Relaxed structures from a DFT study of S on N's site at the threading screw (c-type) dislocation in GaN (P63mc)

They can include metastable forms and reference structures, such as a clean host or a free molecule. Learned potentials proposed many of the starting structures, and made any amorphous part.

The defect in the dipole's cell (Ga336N335S, charge +1), relaxed in r2SCAN:
672
Lattice="17.5781 -19.2567 2.5678 20.6375 19.2567 -2.5087 0 0 10.3674" pbc="T T T"
N 15.378 13.304 -1.388
N 16.962 10.537 -1.335
N 23.318 10.565 -1.301
N 24.898 13.332 -1.291
N 20.139 10.588 -1.195
N 18.54 13.33 -1.187
N 21.727 13.34 -1.16
N 23.295 16.103 -0.991
Ga 13.73 8.7 -0.91
Ga 26.541 8.728 -0.883
N 20.115 16.093 -0.946
Ga 15.331 11.461 -0.796
Ga 15.329 5.942 -0.653
Ga 24.935 5.98 -0.673
Ga 16.899 8.718 -0.657
Ga 24.941 11.484 -0.73
Ga 20.135 8.717 -0.615
Ga 23.37 8.743 -0.643
Ga 18.505 11.487 -0.599
Ga 21.762 11.498 -0.579
Ga 16.922 14.226 -0.568
Ga 18.529 5.923 -0.491
Ga 21.742 5.939 -0.494
Ga 20.127 14.228 -0.458
Ga 23.333 14.238 -0.506
N 4.249 3.244 -0.253
Ga 16.942 3.195 -0.322
Ga 20.142 3.209 -0.272
Ga 23.332 3.227 -0.338
Ga 18.513 16.967 -0.24
Ga 21.706 16.976 -0.225
Ga 12.194 0.455 0.02
Ga 15.379 0.455 -0.007
Ga 18.565 0.46 0.007
Ga 21.738 0.473 0.018
Ga 24.882 0.506 -0.004
N 32.808 3.211 0.001
N 7.497 3.233 0.058
N 9.263 0.388 0.233
Ga 2.633 2.295 0.23
Ga 23.384 -2.269 0.387
Ga 5.828 2.292 0.352
Ga 34.458 2.265 0.382
N 28.252 -3.17 0.489
Ga 13.823 -2.29 0.481
N 9.051 5.952 0.503
N 31.23 5.963 0.473
Ga 26.564 -2.241 0.622
Ga 31.254 2.239 0.644
N 29.58 3.206 0.642
N 10.615 8.707 0.698
N 29.661 8.729 0.735
Ga 24.979 -5.018 0.787
N 8.947 -3.147 0.775
N 10.738 3.214 0.809
Ga 32.873 5.015 0.848
N 7.432 -5.926 0.919
Ga 12.244 -5.026 0.907
Ga 10.633 -2.246 0.937
Ga 9.048 2.385 0.873
Ga 7.391 5.034 0.872
N 28.069 5.962 0.93
N 12.217 5.945 0.974
N 13.782 8.699 1.044
Ga 10.655 -7.772 1.14
Ga 26.564 -7.781 1.083
N 31.379 -3.164 1.148
N 26.496 8.731 1.071
Ga 28.148 -4.998 1.191
Ga 8.979 7.78 1.151
N 15.386 11.444 1.158
N 24.906 11.499 1.226
N 5.814 -3.162 1.314
N 26.498 3.173 1.34
Ga 29.719 5.015 1.311
N 15.366 5.919 1.303
N 24.908 5.954 1.281
N 16.938 8.697 1.28
N 23.339 8.731 1.295
N 18.534 11.481 1.34
Ga 29.731 -7.787 1.449
Ga 9.067 -4.984 1.362
N 13.795 3.135 1.439
Ga 10.575 5.023 1.392
N 18.546 5.912 1.45
N 21.734 5.927 1.446
N 20.138 8.708 1.352
N 21.745 11.496 1.36
N 16.97 14.234 1.385
N 23.315 14.261 1.447
Ga 7.487 -7.769 1.498
N 34.515 -3.159 1.52
Ga 29.733 -2.202 1.538
Ga 12.149 7.786 1.54
Ga 28.128 7.799 1.545
N 20.138 14.242 1.495
N 16.966 3.158 1.634
N 23.336 3.177 1.618
Ga 31.32 -5.03 1.687
N 7.161 -0.371 1.661
N 28.248 0.358 1.722
N 20.152 3.175 1.684
Ga 13.746 10.539 1.651
Ga 26.534 10.568 1.717
N 18.546 16.999 1.713
N 21.714 17.007 1.729
Ga 5.884 -5.026 1.784
N 4.164 -0.384 1.804
Ga 28.132 2.293 1.84
Ga 26.54 5.051 1.816
Ga 15.322 7.777 1.848
Ga 15.363 13.263 1.844
Ga 7.4 -2.251 1.887
N 1.022 -0.403 1.852
N 32.872 -0.369 1.869
N 36.065 -0.405 1.921
N 15.411 0.389 1.948
Ga 13.739 5.022 1.87
Ga 18.51 7.773 1.943
Ga 21.772 7.788 1.947
Ga 24.954 7.806 1.855
Ga 16.936 10.536 1.906
Ga 20.14 10.586 1.933
Ga 23.349 10.569 1.938
Ga 24.937 13.326 1.937
N 12.248 0.288 1.974
N 18.587 0.414 1.963
N 21.774 0.422 1.974
N 24.979 0.41 1.959
Ga 18.536 13.309 2.045
N 29.537 -0.282 2.052
Ga 12.221 2.216 2.052
Ga 16.933 5.027 2.103
Ga 23.352 5.047 2.089
Ga 21.74 13.324 2.072
N 18.61 -16.02 2.248
Ga 4.255 -2.27 2.187
Ga 32.895 -2.284 2.154
N 2.619 2.356 2.186
Ga 20.144 5.04 2.172
Ga 23.327 16.071 2.235
N 15.396 -16.028 2.303
N 17.016 -2.34 2.278
N 20.209 -2.329 2.263
N 23.414 -2.324 2.345
Ga 8.804 0.344 2.307
Ga 15.37 2.278 2.317
Ga 24.948 2.307 2.284
N 34.444 2.345 2.342
N 5.805 2.384 2.3
Ga 20.128 16.055 2.28
N 13.835 -2.365 2.432
Ga 18.559 2.291 2.398
Ga 21.753 2.301 2.398
N 17 -13.289 2.5
N 20.212 -13.282 2.509
N 18.613 -5.073 2.485
N 21.813 -5.064 2.535
N 18.608 -10.549 2.605
N 17.01 -7.815 2.629
N 20.213 -7.807 2.616
N 15.418 -5.083 2.583
N 26.649 -2.34 2.6
Ga 2.602 0.469 2.587
Ga 5.718 0.479 2.582
N 31.231 2.424 2.635
N 13.789 -13.294 2.651
N 23.425 -13.287 2.69
N 15.403 -10.554 2.682
N 21.815 -10.545 2.683
N 25.011 -5.05 2.742
Ga 17.002 -0.46 2.7
Ga 20.182 -0.451 2.704
Ga 23.373 -0.436 2.733
Ga 34.478 0.447 2.688
Ga 31.361 0.546 2.69
Ga 37.654 0.459 2.666
Ga 17.015 -16.968 2.8
N 13.812 -7.818 2.793
N 23.414 -7.799 2.756
Ga 13.841 -0.465 2.751
Ga 26.582 -0.429 2.756
N 8.963 2.27 2.828
N 7.421 5.062 2.826
N 32.849 5.077 2.803
N 12.201 -10.54 2.908
N 25.015 -10.548 2.917
N 12.232 -5.093 2.859
N 10.678 -2.423 2.897
N 26.601 -7.796 3.039
Ga 18.615 -3.206 2.978
Ga 21.804 -3.193 3.016
Ga 4.202 3.217 2.974
Ga 15.418 -14.226 3.123
Ga 18.607 -14.218 3.058
Ga 21.792 -14.217 3.146
N 10.611 -7.773 3.097
N 28.202 -5.061 3.149
Ga 15.442 -3.215 3.066
Ga 10.713 -0.538 3.106
N 9.028 7.768 3.108
Ga 17.016 -11.471 3.235
Ga 20.201 -11.464 3.239
Ga 17.027 -5.964 3.203
Ga 20.209 -5.953 3.183
Ga 25.003 -3.168 3.192
Ga 32.875 3.198 3.223
Ga 15.431 -8.723 3.34
Ga 18.614 -8.713 3.256
Ga 21.797 -8.706 3.323
Ga 23.391 -5.942 3.313
N 9.012 -4.992 3.323
Ga 7.376 3.181 3.27
N 29.637 5.031 3.271
Ga 13.83 -11.473 3.385
Ga 23.382 -11.466 3.402
N 29.783 -7.797 3.406
Ga 13.854 -5.977 3.382
Ga 12.301 -3.244 3.363
N 10.622 4.97 3.354
Ga 24.973 -8.71 3.539
N 7.437 -7.754 3.455
N 29.932 -2.483 3.48
N 12.196 7.751 3.497
N 28.077 7.793 3.501
Ga 12.242 -8.707 3.569
Ga 26.556 -5.95 3.609
N 31.414 -5.086 3.635
N 13.788 10.53 3.607
Ga 10.657 -11.471 3.679
Ga 10.658 -5.935 3.725
N 5.848 -4.978 3.742
Ga 28.193 -3.233 3.713
Ga 8.973 5.926 3.727
Ga 31.295 5.943 3.698
N 26.491 10.564 3.673
N 7.431 -2.17 3.846
N 27.961 2.25 3.794
N 13.787 4.982 3.827
N 26.469 5.039 3.77
N 15.362 7.761 3.803
N 24.91 7.799 3.808
N 15.378 13.302 3.796
Ga 9.07 -8.696 3.901
Ga 28.144 -8.712 3.872
Ga 29.634 3.209 3.877
N 18.52 7.764 3.898
N 21.757 7.78 3.902
Ga 10.562 8.701 3.924
N 16.965 10.535 3.86
N 20.138 10.592 3.89
N 23.315 10.563 3.894
N 24.898 13.33 3.893
Ga 29.744 -5.966 4.037
Ga 9.081 -3.165 3.979
N 12.236 2.173 3.997
Ga 10.558 3.135 4
N 23.314 5.035 4.041
Ga 29.713 8.719 3.961
N 18.543 13.326 3.999
N 21.724 13.336 4.026
Ga 7.483 -5.928 4.146
N 32.982 -2.261 4.101
N 4.258 -2.227 4.142
Ga 29.729 -0.704 4.127
N 16.957 5.007 4.056
N 20.139 5.032 4.129
N 24.879 2.279 4.234
Ga 12.143 5.929 4.2
Ga 28.117 5.969 4.158
N 20.115 16.093 4.236
N 23.294 16.102 4.191
N 15.375 2.241 4.27
Ga 13.73 8.7 4.268
Ga 20.134 8.719 4.258
Ga 26.541 8.729 4.294
Ga 31.389 -3.302 4.4
N 18.558 2.263 4.352
N 21.727 2.274 4.351
Ga 15.334 11.459 4.39
Ga 5.9 -3.171 4.539
N 2.645 0.506 4.54
N 5.85 0.539 4.514
Ga 15.328 5.941 4.529
Ga 24.936 5.979 4.509
Ga 16.921 8.699 4.494
Ga 23.348 8.724 4.509
Ga 24.938 11.482 4.456
N 31.306 0.412 4.644
N 34.493 0.485 4.641
N 37.672 0.495 4.619
Ga 26.512 3.248 4.566
Ga 18.529 11.477 4.558
Ga 21.738 11.487 4.578
Ga 16.923 14.224 4.61
Ga 34.519 -3.216 4.745
N 13.773 -0.514 4.707
N 16.976 -0.493 4.654
N 20.158 -0.485 4.658
N 23.315 -0.48 4.685
N 26.404 -0.481 4.715
Ga 13.733 3.192 4.66
Ga 18.529 5.953 4.669
Ga 21.743 5.969 4.666
Ga 20.127 14.228 4.724
Ga 23.332 14.236 4.671
N 17.005 -16.913 4.757
Ga 23.33 3.229 4.838
N 18.601 -3.229 4.933
Ga 7.506 -0.401 4.9
Ga 28.011 0.507 4.926
N 4.249 3.243 4.931
Ga 16.944 3.197 4.854
Ga 20.142 3.215 4.911
Ga 18.513 16.967 4.943
N 18.604 -14.172 5.012
N 15.393 -3.235 5.022
N 21.807 -3.223 4.973
Ga 4.259 -0.441 5.037
Ga 21.706 16.975 4.958
N 15.405 -14.18 5.078
N 21.801 -14.164 5.099
N 20.214 -5.964 5.137
Ga 1.057 -0.452 5.081
Ga 32.891 -0.498 5.081
Ga 36.085 -0.466 5.147
N 10.462 -0.408 5.086
N 17.007 -11.442 5.189
N 20.209 -11.436 5.192
N 18.611 -8.703 5.209
N 17.006 -5.969 5.157
N 25.021 -3.216 5.153
Ga 12.194 0.456 5.203
Ga 15.38 0.457 5.175
Ga 18.566 0.462 5.19
Ga 21.737 0.475 5.201
Ga 24.882 0.508 5.178
N 7.495 3.232 5.241
N 32.809 3.21 5.184
N 13.806 -11.444 5.34
N 15.405 -8.706 5.294
N 21.816 -8.703 5.277
N 13.796 -5.965 5.338
N 23.422 -5.962 5.269
N 12.165 -3.209 5.326
N 23.41 -11.447 5.356
N 9.262 0.387 5.417
Ga 2.633 2.294 5.413
Ga 15.416 -16.057 5.529
Ga 18.602 -16.046 5.477
N 12.2 -8.704 5.525
N 25.017 -8.715 5.496
Ga 17.007 -2.29 5.507
Ga 20.195 -2.285 5.491
Ga 5.827 2.291 5.535
N 10.611 -11.466 5.636
N 26.622 -5.955 5.568
Ga 23.384 -2.268 5.57
Ga 34.459 2.263 5.566
Ga 17.012 -13.301 5.73
Ga 20.194 -13.293 5.738
N 10.591 -5.937 5.684
Ga 18.611 -5.038 5.715
N 28.253 -3.169 5.672
Ga 13.824 -2.289 5.664
N 9.048 5.951 5.686
N 31.232 5.962 5.656
Ga 18.608 -10.544 5.835
N 28.197 -8.726 5.829
Ga 20.205 -7.788 5.847
Ga 15.427 -5.042 5.813
Ga 21.798 -5.031 5.764
Ga 26.564 -2.24 5.805
Ga 31.257 2.237 5.827
N 29.582 3.204 5.824
Ga 13.834 -13.302 5.878
Ga 23.375 -13.299 5.917
Ga 15.425 -10.548 5.912
Ga 21.792 -10.541 5.913
N 9.022 -8.701 5.857
Ga 17.019 -7.793 5.86
N 10.607 8.707 5.88
N 29.669 8.73 5.917
Ga 13.835 -7.793 6.024
Ga 23.389 -7.785 5.985
N 29.791 -5.952 5.993
Ga 24.979 -5.017 5.97
N 8.947 -3.147 5.958
N 10.736 3.213 5.992
Ga 32.874 5.014 6.031
Ga 24.974 -10.551 6.145
Ga 12.243 -10.546 6.135
N 7.432 -5.926 6.102
Ga 12.245 -5.026 6.09
Ga 10.634 -2.246 6.12
Ga 9.046 2.384 6.056
Ga 7.389 5.033 6.056
N 28.074 5.961 6.113
N 12.212 5.944 6.157
N 13.759 8.703 6.223
N 26.519 8.736 6.249
Ga 10.655 -7.771 6.324
Ga 26.564 -7.781 6.266
N 31.379 -3.165 6.332
Ga 8.975 7.779 6.335
N 15.385 11.444 6.343
Ga 28.148 -4.998 6.374
N 24.907 11.499 6.411
Ga 9.067 -4.984 6.546
N 5.814 -3.163 6.498
N 26.501 3.168 6.523
Ga 29.723 5.013 6.494
N 15.355 5.913 6.488
N 24.919 5.948 6.466
N 16.901 8.683 6.457
S 20.137 8.7 6.528
N 23.376 8.717 6.472
N 18.525 11.518 6.521
N 21.756 11.534 6.541
Ga 29.732 -7.786 6.632
N 13.792 3.13 6.622
Ga 10.571 5.021 6.575
N 18.517 5.88 6.633
N 21.764 5.897 6.63
N 16.954 14.252 6.563
N 23.331 14.279 6.626
Ga 7.486 -7.769 6.681
N 34.515 -3.16 6.702
Ga 29.733 -2.203 6.721
Ga 12.135 7.785 6.723
Ga 28.143 7.798 6.728
N 20.138 14.252 6.68
N 7.161 -0.371 6.844
N 16.958 3.132 6.812
N 23.344 3.151 6.796
Ga 13.741 10.542 6.834
Ga 31.32 -5.031 6.87
N 28.249 0.356 6.906
N 20.152 3.172 6.867
Ga 26.539 10.57 6.901
N 18.544 17.003 6.897
N 21.716 17.011 6.912
Ga 5.884 -5.027 6.967
N 1.022 -0.403 7.036
N 4.164 -0.385 6.987
Ga 28.136 2.291 7.023
Ga 26.551 5.045 7
Ga 15.274 7.776 7.024
Ga 25.002 7.803 7.031
Ga 15.358 13.264 7.027
Ga 7.4 -2.251 7.071
N 32.873 -0.369 7.052
N 36.065 -0.405 7.105
N 15.408 0.38 7.131
N 18.588 0.41 7.146
N 24.982 0.401 7.142
Ga 13.728 5.016 7.054
Ga 16.936 10.535 7.083
Ga 23.35 10.568 7.116
Ga 24.941 13.328 7.121
N 29.539 -0.283 7.235
N 12.247 0.286 7.158
N 21.774 0.418 7.158
Ga 12.217 2.213 7.236
Ga 18.514 13.35 7.227
Ga 32.896 -2.285 7.336
Ga 16.904 4.985 7.284
Ga 23.381 5.005 7.27
Ga 18.285 7.649 7.286
Ga 21.996 7.666 7.289
Ga 20.14 10.83 7.269
Ga 21.762 13.365 7.254
N 18.61 -16.02 7.432
Ga 4.254 -2.271 7.369
N 20.209 -2.331 7.447
N 2.619 2.356 7.369
Ga 20.144 5.035 7.353
Ga 23.333 16.082 7.421
N 15.396 -16.029 7.487
N 17.016 -2.342 7.462
N 23.414 -2.326 7.529
Ga 8.803 0.343 7.491
Ga 15.362 2.266 7.503
Ga 24.956 2.294 7.47
N 34.444 2.345 7.525
N 5.805 2.383 7.484
Ga 20.128 16.065 7.466
N 13.834 -2.368 7.616
Ga 18.56 2.285 7.583
Ga 21.753 2.295 7.583
N 17.001 -13.289 7.684
N 20.211 -13.283 7.692
N 18.613 -5.074 7.668
N 21.812 -5.065 7.718
N 13.79 -13.294 7.835
N 18.608 -10.549 7.788
N 17.011 -7.815 7.812
N 20.213 -7.808 7.8
N 15.418 -5.084 7.766
N 26.65 -2.343 7.784
Ga 2.602 0.469 7.771
Ga 5.718 0.479 7.766
Ga 37.654 0.459 7.849
N 31.232 2.423 7.818
N 23.424 -13.287 7.874
N 15.403 -10.554 7.866
N 21.814 -10.545 7.867
N 23.413 -7.8 7.94
N 25.01 -5.05 7.926
Ga 13.838 -0.47 7.936
Ga 17.002 -0.462 7.884
Ga 20.182 -0.454 7.889
Ga 23.374 -0.439 7.917
Ga 26.584 -0.433 7.941
Ga 34.479 0.446 7.872
Ga 31.361 0.545 7.874
Ga 17.015 -16.969 7.984
N 13.813 -7.818 7.977
N 12.232 -5.094 8.042
N 8.963 2.269 8.012
N 7.421 5.061 8.009
N 32.849 5.077 7.987
N 12.203 -10.54 8.091
N 25.012 -10.548 8.1
N 10.678 -2.424 8.08
Ga 18.607 -14.219 8.241
N 26.6 -7.796 8.222
Ga 15.442 -3.216 8.25
Ga 18.615 -3.207 8.162
Ga 21.804 -3.194 8.2
Ga 4.202 3.216 8.158
Ga 15.418 -14.227 8.307
Ga 21.792 -14.217 8.329
N 10.612 -7.773 8.28
N 28.2 -5.061 8.332
Ga 10.713 -0.539 8.29
N 9.028 7.767 8.292
Ga 17.017 -11.472 8.419
Ga 20.201 -11.464 8.422
Ga 18.614 -8.714 8.439
Ga 17.027 -5.965 8.387
Ga 20.209 -5.954 8.366
Ga 25.003 -3.169 8.376
Ga 32.875 3.198 8.406
Ga 15.431 -8.723 8.524
Ga 21.796 -8.707 8.507
Ga 23.391 -5.943 8.496
N 9.013 -4.991 8.506
Ga 12.3 -3.245 8.547
Ga 7.376 3.181 8.454
N 10.622 4.969 8.537
N 29.637 5.03 8.455
Ga 13.831 -11.473 8.569
Ga 23.38 -11.466 8.586
N 7.44 -7.752 8.638
N 29.78 -7.795 8.589
Ga 13.854 -5.978 8.566
Ga 24.972 -8.71 8.723
N 29.93 -2.484 8.664
N 12.196 7.75 8.681
N 28.077 7.792 8.685
Ga 12.243 -8.708 8.752
Ga 26.555 -5.95 8.793
N 31.411 -5.085 8.818
N 13.787 10.529 8.79
Ga 10.661 -11.471 8.863
Ga 10.658 -5.936 8.909
N 5.852 -4.977 8.925
Ga 28.192 -3.233 8.897
Ga 8.974 5.926 8.911
Ga 31.295 5.943 8.882
N 26.493 10.563 8.857
N 7.432 -2.169 9.029
N 27.96 2.249 8.978
N 13.787 4.982 9.012
N 26.469 5.039 8.954
N 15.363 7.761 8.981
N 24.909 7.8 8.986
Ga 9.072 -8.696 9.084
Ga 28.142 -8.711 9.055
Ga 29.633 3.208 9.062
Ga 10.562 8.701 9.11
Ga 29.713 8.718 9.146
Ga 29.742 -5.965 9.22
Ga 9.082 -3.165 9.163
N 12.236 2.172 9.181
Ga 10.559 3.134 9.184
N 16.953 4.998 9.236
N 23.318 5.027 9.221
N 18.519 7.763 9.185
N 21.759 7.78 9.188
Ga 7.486 -5.927 9.33
N 32.977 -2.254 9.284
N 4.263 -2.221 9.325
Ga 29.728 -0.704 9.309
N 20.139 5.023 9.301
Ga 28.117 5.968 9.343
N 24.88 2.275 9.419
Ga 12.143 5.928 9.386
N 15.374 2.238 9.456
N 18.555 2.261 9.537
N 21.729 2.272 9.536
Ga 31.388 -3.301 9.583
Ga 5.901 -3.169 9.722
N 2.646 0.507 9.723
N 5.852 0.542 9.698
N 16.975 -0.495 9.838
N 20.158 -0.486 9.842
N 31.303 0.414 9.829
N 34.491 0.486 9.825
N 37.672 0.496 9.803
Ga 13.733 3.192 9.845
Ga 26.512 3.248 9.752
N 17.005 -16.913 9.94
Ga 34.512 -3.204 9.931
N 13.773 -0.515 9.892
N 23.315 -0.482 9.869
N 26.404 -0.483 9.9
N 18.601 -3.229 10.117
Ga 7.507 -0.399 10.084
Ga 28.011 0.506 10.11
N 18.604 -14.172 10.195
N 15.392 -3.236 10.206
N 21.807 -3.224 10.157
Ga 4.261 -0.437 10.222
N 15.405 -14.18 10.262
N 21.801 -14.164 10.282
N 17.006 -5.969 10.341
N 20.214 -5.965 10.32
N 25.021 -3.217 10.337
Ga 32.888 -0.494 10.266
Ga 36.084 -0.463 10.331
Ga 1.057 -0.449 10.265
N 10.462 -0.408 10.27
N 17.007 -11.442 10.372
N 20.209 -11.436 10.375
N 18.611 -8.703 10.392
N 13.806 -11.445 10.524
N 23.41 -11.447 10.54
N 15.405 -8.707 10.478
N 21.816 -8.703 10.461
N 13.796 -5.965 10.522
N 23.422 -5.962 10.453
N 12.165 -3.21 10.51
Ga 15.416 -16.058 10.713
Ga 18.602 -16.046 10.66
N 12.2 -8.704 10.709
N 25.017 -8.716 10.679
Ga 17.007 -2.291 10.691
Ga 20.195 -2.286 10.675
N 10.611 -11.466 10.82
N 26.622 -5.956 10.752
Ga 17.012 -13.301 10.913
Ga 20.194 -13.293 10.922
N 10.591 -5.937 10.868
Ga 18.611 -5.039 10.898
Ga 21.798 -5.031 10.948
Ga 18.608 -10.544 11.019
N 9.023 -8.702 11.04
N 28.197 -8.727 11.013
Ga 17.019 -7.793 11.043
Ga 20.205 -7.788 11.03
Ga 15.426 -5.043 10.997
Ga 13.834 -13.302 11.062
Ga 23.375 -13.3 11.1
Ga 15.425 -10.548 11.096
Ga 21.792 -10.541 11.096
Ga 13.835 -7.793 11.207
Ga 23.389 -7.785 11.169
N 29.791 -5.952 11.177
Ga 24.974 -10.552 11.329
Ga 12.243 -10.547 11.319
